Relaxed structures from a DFT study of the gas-phase ligand exchange RhF6 + AlCl3 → RhClF5 + AlCl2F

They can include metastable forms and fragments. Learned potentials proposed many of the starting structures.

A free molecule (6 F and 1 Rh atoms, quartet), relaxed in ωB97X-D3(BJ):
7
pbc="F F F"
Rh 0 0 0
F 0.591 -0.181 -1.703
F -0.59 0.184 1.703
F 0.689 1.674 0.061
F -1.567 0.666 -0.616
F -0.689 -1.674 -0.06
F 1.567 -0.668 0.615

A free molecule (1 Cl, 5 F and 1 Rh atoms, quartet), relaxed in ωB97X-D3(BJ):
7
pbc="F F F"
Rh -0.113 0.005 0.004
Cl 2.252 -0.108 -0.091
F 0.113 1.105 1.429
F -0.138 -1.464 1.144
F -0.088 1.477 -1.133
F -0.107 -1.106 -1.43
F -1.919 0.091 0.076

A free molecule (1 Cl, 5 F and 1 Rh atoms, doublet), relaxed in ωB97X-D3(BJ):
7
pbc="F F F"
Rh 0.029 -0.019 0.133
Cl -0.468 0.323 -2.231
F -0.452 1.716 0.347
F -1.739 -0.538 0.392
F 1.784 0.508 -0.186
F 0.455 -1.716 -0.341
F 0.392 -0.274 1.885

The products' complex (1 Al, 3 Cl, 6 F and 1 Rh atoms, quartet), relaxed in ωB97X-D3(BJ):
11
pbc="F F F"
Rh 0.87 -0.13 -1.2
F -0.537 -0.923 0.035
F 2.112 0.676 -2.245
F -0.483 0.206 -2.345
F 2.051 -0.5 0.12
F -2.539 1.07 0.796
F 1.239 -1.73 -2.031
Al -1.145 0.287 1.177
Cl 0.29 1.78 -0.044
Cl -1.84 -1.272 2.698
Cl -0.017 0.535 3.039

The reactants' complex (1 Al, 3 Cl, 6 F and 1 Rh atoms, quartet), relaxed in ωB97X-D3(BJ):
11
pbc="F F F"
Rh 1.086 0.171 -0.933
F 1.287 0.594 -2.682
F 0.613 -0.267 0.973
F 1.255 1.876 -0.39
F -0.88 0.426 -0.801
F 0.727 -1.56 -1.285
F 2.874 -0.13 -0.85
Al -1.179 0.02 0.995
Cl -1.427 -1.41 2.771
Cl -2.59 -1.594 0.48
Cl -1.766 1.876 1.722

An intermediate (1 Al, 3 Cl, 6 F and 1 Rh atoms, quartet), relaxed in ωB97X-D3(BJ):
11
pbc="F F F"
Rh -0.738 0.86 0.602
F 0.31 0.517 -1.145
F -1.452 0.74 2.254
F -0.693 2.659 0.468
F -2.438 0.835 -0.148
F -0.356 -1.167 0.421
F 1.357 0.511 1.115
Al 1.248 -0.656 -0.172
Cl 2.328 -2.541 0.254
Cl -2.568 -0.981 -2.137
Cl 3.002 -0.778 -1.512
